Relaxed crystal structures

TcSO6F (P21/c), relaxed in r2SCAN+rVV10:
{"group": "P2_1/c", "cell": {"a": 6.812, "b": 7.95, "c": 8.812, "beta": 98}, "sites": [["Tc", "4e", 0.2358, 0.1567, 0.1562], ["S", "4e", 0.4023, 0.7315, 0.5635], ["O", "4e", 0.0615, 0.1026, 0.2633], ["O", "4e", 0.1392, 0.1177, 0.974], ["O", "4e", 0.2531, 0.1337, 0.6681], ["O", "4e", 0.3377, 0.6129, 0.6713], ["O", "4e", 0.4626, 0.1411, 0.3646], ["O", "4e", 0.4611, 0.6564, 0.427], ["F", "4e", 0.2148, 0.668, 0.0014]]}

TcO3F (P21/c), relaxed in r2SCAN+rVV10:
{"group": "P2_1/c", "cell": {"a": 5.953, "b": 4.774, "c": 8.983, "beta": 89.35}, "sites": [["Tc", "4e", 0.1835, 0.1074, 0.1363], ["O", "4e", 0.101, 0.3784, 0.2515], ["O", "4e", 0.3519, 0.2575, 0.0103], ["O", "4e", 0.3527, 0.9071, 0.2372], ["F", "4e", 0.8931, 0.2092, 0.0052]]}

Tc2O7 (Pbca), relaxed in r2SCAN+rVV10:
{"group": "Pbca", "cell": {"a": 13.681, "b": 7.082, "c": 5.401}, "sites": [["Tc", "8c", 0.1083, 0.018, 0.2028], ["O", "4a", 0, 0, 0], ["O", "8c", 0.0864, 0.8786, 0.4498], ["O", "8c", 0.1225, 0.2409, 0.3054], ["O", "8c", 0.2112, 0.9452, 0.0644]]}

Tc2O7 (Pbca), relaxed in r2SCAN:
{"group": "Pbca", "cell": {"a": 13.796, "b": 7.392, "c": 5.594}, "sites": [["Tc", "8c", 0.106, 0.0162, 0.2011], ["O", "4a", 0, 0, 0], ["O", "8c", 0.0858, 0.8763, 0.4336], ["O", "8c", 0.1179, 0.228, 0.3067], ["O", "8c", 0.2085, 0.9537, 0.0638]]}

TcOF5 (Pna21), relaxed in r2SCAN+rVV10:
{"group": "Pna2_1", "cell": {"a": 9.001, "b": 4.839, "c": 8.299}, "sites": [["Tc", "4a", 0.1275, 0.0777, 0.263], ["O", "4a", 0.2337, 0.937, 0.4036], ["F", "4a", -0.001, 0.7867, 0.2513], ["F", "4a", 0.2341, 0.3992, 0.2495], ["F", "4a", 0.0022, 0.2506, 0.4037], ["F", "4a", 0.0067, 0.2353, 0.0999], ["F", "4a", 0.2351, 0.9368, 0.0952]]}

TcO3F (P-421m), relaxed in r2SCAN+rVV10:
{"group": "P-42_1m", "cell": {"a": 8.146, "c": 3.841}, "sites": [["Tc", "4e", 0.1496, 0.6496, 0.314], ["O", "4e", 0.1231, 0.6231, 0.7561], ["O", "8f", 0.3496, 0.6198, 0.2504], ["F", "4e", 0.3967, 0.8967, 0.7545]]}

TcO3F (P21/c), relaxed in r2SCAN+rVV10:
{"group": "P2_1/c", "cell": {"a": 6.93, "b": 5.299, "c": 8.493, "beta": 99.34}, "sites": [["Tc", "4e", 0.2302, -0.185, 0.2502], ["O", "4e", 0.2335, 0.939, 0.069], ["O", "4e", 0.623, 0.0623, 0.2348], ["O", "4e", -0.0026, 0.2079, 0.2432], ["F", "4e", 0.3178, 0.026, 0.417]]}

Tc2O5F4 (P-1), relaxed in r2SCAN+rVV10:
{"group": "P-1", "cell": {"a": 8.159, "b": 4.915, "c": 4.705, "alpha": 60.92, "beta": 58.33, "gamma": 65.82}, "sites": [["Tc", "2i", 0.2009, 0.9354, 0.0825], ["O", "1b", 0, 0, 0.5], ["O", "2i", 0.324, 0.1998, -0.0434], ["O", "2i", 0.3241, 0.5861, 0.2636], ["F", "2i", -0.0006, 0.2814, 0.8594], ["F", "2i", 0.3167, 0.8988, 0.6384]]}

Tc3O8F5 (P-1), relaxed in r2SCAN+rVV10:
{"group": "P-1", "cell": {"a": 7.738, "b": 4.937, "c": 11.483, "alpha": 97.99, "beta": 106.13, "gamma": 77.49}, "sites": [["Tc", "2i", 0.224, 0.056, 0.0466], ["Tc", "2i", 0.2625, 0.8642, 0.351], ["Tc", "2i", 0.1857, 0.2433, 0.7421], ["O", "2i", 0.1984, 0.9525, 0.1902], ["O", "2i", 0.1581, 0.1395, 0.8843], ["O", "2i", 0.3098, 0.3399, 0.1066], ["O", "2i", 0.4066, 0.8109, 0.036], ["O", "2i", 0.3466, 0.1467, 0.4154], ["O", "2i", 0.2693, 0.5285, 0.8016], ["O", "2i", 0.4448, 0.6198, 0.342], ["O", "2i", 0.3683, 1.0005, 0.7308], ["F", "2i", 0.2319, 0.7554, 0.4899], ["F", "2i", 0.1163, 0.3254, 0.5827], ["F", "2i", 0.9509, 0.2437, 0.0315], ["F", "2i", 0.9906, 0.0498, 0.3365], ["F", "2i", 0.9118, 0.4349, 0.7275]]}

Tc2O5F4 (P-1), relaxed in r2SCAN+rVV10:
{"group": "P-1", "cell": {"a": 7.727, "b": 4.93, "c": 7.997, "alpha": 91.82, "beta": 106.86, "gamma": 77.3}, "sites": [["Tc", "2i", 0.2543, 0.904, 0.2852], ["Tc", "2i", 0.1998, 0.1772, 0.8484], ["O", "2i", 0.1825, 0.0346, 0.0544], ["O", "2i", 0.3418, 0.1691, 0.3783], ["O", "2i", 0.2871, 0.4463, 0.9336], ["O", "2i", 0.4369, 0.6602, 0.2738], ["O", "2i", 0.3819, 0.9364, 0.8314], ["F", "2i", 0.23, 0.7585, 0.4845], ["F", "2i", 0.1214, 0.3028, 0.6194], ["F", "2i", 0.9804, 0.0952, 0.2634], ["F", "2i", 0.9252, 0.3735, 0.8279]]}

Tc4O11F6 (P-1), relaxed in r2SCAN+rVV10:
{"group": "P-1", "cell": {"a": 7.77, "b": 4.924, "c": 7.935, "alpha": 62.64, "beta": 82.14, "gamma": 88.25}, "sites": [["Tc", "2i", 0.1196, 0.0447, 0.2694], ["Tc", "2i", 0.2924, 0.1075, 0.8009], ["O", "1b", 0, 0, 0.5], ["O", "2i", 0.1613, 0.0633, 0.0208], ["O", "2i", 0.2198, 0.3796, 0.1999], ["O", "2i", 0.3915, 0.4427, 0.7326], ["O", "2i", 0.2688, 0.7861, 0.3571], ["O", "2i", 0.4401, 0.8491, 0.8967], ["F", "2i", 0.3307, 0.1163, 0.5618], ["F", "2i", 0.8908, 0.2421, 0.1654], ["F", "2i", 0.061, 0.3034, 0.6865]]}

TcF7 (Aea2), relaxed in r2SCAN+rVV10:
{"group": "Aea2", "cell": {"a": 9.207, "b": 7.892, "c": 5.789}, "sites": [["Tc", "4a", 0, 0, 0], ["F", "4a", 0, 0, 0.3224], ["F", "8b", 0.0914, 0.1999, 0.0802], ["F", "8b", 0.1134, 0.0517, 0.7489], ["F", "8b", 0.8395, 0.1305, 1.0534]]}

Tc4O11F6 (P-1), relaxed in r2SCAN:
{"group": "P-1", "cell": {"a": 7.989, "b": 5.106, "c": 7.972, "alpha": 63.43, "beta": 81.28, "gamma": 88.17}, "sites": [["Tc", "2i", 0.1154, 0.042, 0.2683], ["Tc", "2i", 0.2865, 0.1038, 0.7997], ["O", "1b", 0, 0, 0.5], ["O", "2i", 0.1576, 0.0598, 0.0196], ["O", "2i", 0.2124, 0.3646, 0.1989], ["O", "2i", 0.3812, 0.4269, 0.7336], ["O", "2i", 0.2616, 0.7966, 0.3498], ["O", "2i", 0.4315, 0.8598, 0.8904], ["F", "2i", 0.325, 0.1136, 0.5607], ["F", "2i", 0.8925, 0.2307, 0.1695], ["F", "2i", 0.0601, 0.2908, 0.6889]]}

Tc4O11F6 (P-1), relaxed in r2SCAN+rVV10:
{"group": "P-1", "cell": {"a": 13.562, "b": 4.705, "c": 8.888, "alpha": 90.02, "beta": 84.45, "gamma": 96.16}, "sites": [["Tc", "2i", 0.1017, 0.2643, 0.9891], ["Tc", "2i", 0.1014, 0.7632, 0.4894], ["Tc", "2i", 0.5834, 0.1282, 0.1253], ["Tc", "2i", 0.5826, 0.423, 0.626], ["O", "1c", 0, 0.5, 0], ["O", "1b", 0, 0, 0.5], ["O", "2i", 0.158, 0.3921, 0.1361], ["O", "2i", 0.1701, 0.4092, 0.838], ["O", "2i", 0.1608, 0.8998, 0.6314], ["O", "2i", 0.167, 0.8967, 0.3333], ["O", "2i", 0.5454, 0.3874, 0.2482], ["O", "2i", 0.5447, 0.1404, 0.7487], ["O", "2i", 0.6576, 0.3094, 0.9898], ["O", "2i", 0.6558, 0.2856, 0.4897], ["O", "2i", 0.6593, 0.9477, 0.2154], ["O", "2i", 0.6594, 0.6479, 0.716], ["F", "2i", -0.0036, -0.0059, 0.1364], ["F", "2i", -0.0017, 0.4993, 0.6365], ["F", "2i", 0.1602, 0.9246, 0.9821], ["F", "2i", 0.1589, 0.4216, 0.4835], ["F", "2i", 0.4525, 0.1983, 0.0125], ["F", "2i", 0.4523, 0.2722, 0.5119]]}

Tc4O11F6 (P-1), relaxed in r2SCAN+rVV10:
{"group": "P-1", "cell": {"a": 7.767, "b": 4.966, "c": 8.078, "alpha": 62, "beta": 83.79, "gamma": 88.5}, "sites": [["Tc", "2i", 0.1167, 0.041, 0.2763], ["Tc", "2i", 0.3064, 0.1071, 0.7612], ["O", "1b", 0, 0, 0.5], ["O", "2i", 0.3557, 0.1276, 0.5485], ["O", "2i", 0.2148, 0.3759, 0.2008], ["O", "2i", 0.3729, 0.4419, 0.7381], ["O", "2i", 0.2684, 0.7859, 0.361], ["O", "2i", 0.4359, 0.8456, 0.9045], ["F", "2i", 0.1545, 0.0559, 0.0329], ["F", "2i", 0.8901, 0.2336, 0.1636], ["F", "2i", 0.0589, 0.2988, 0.6871]]}
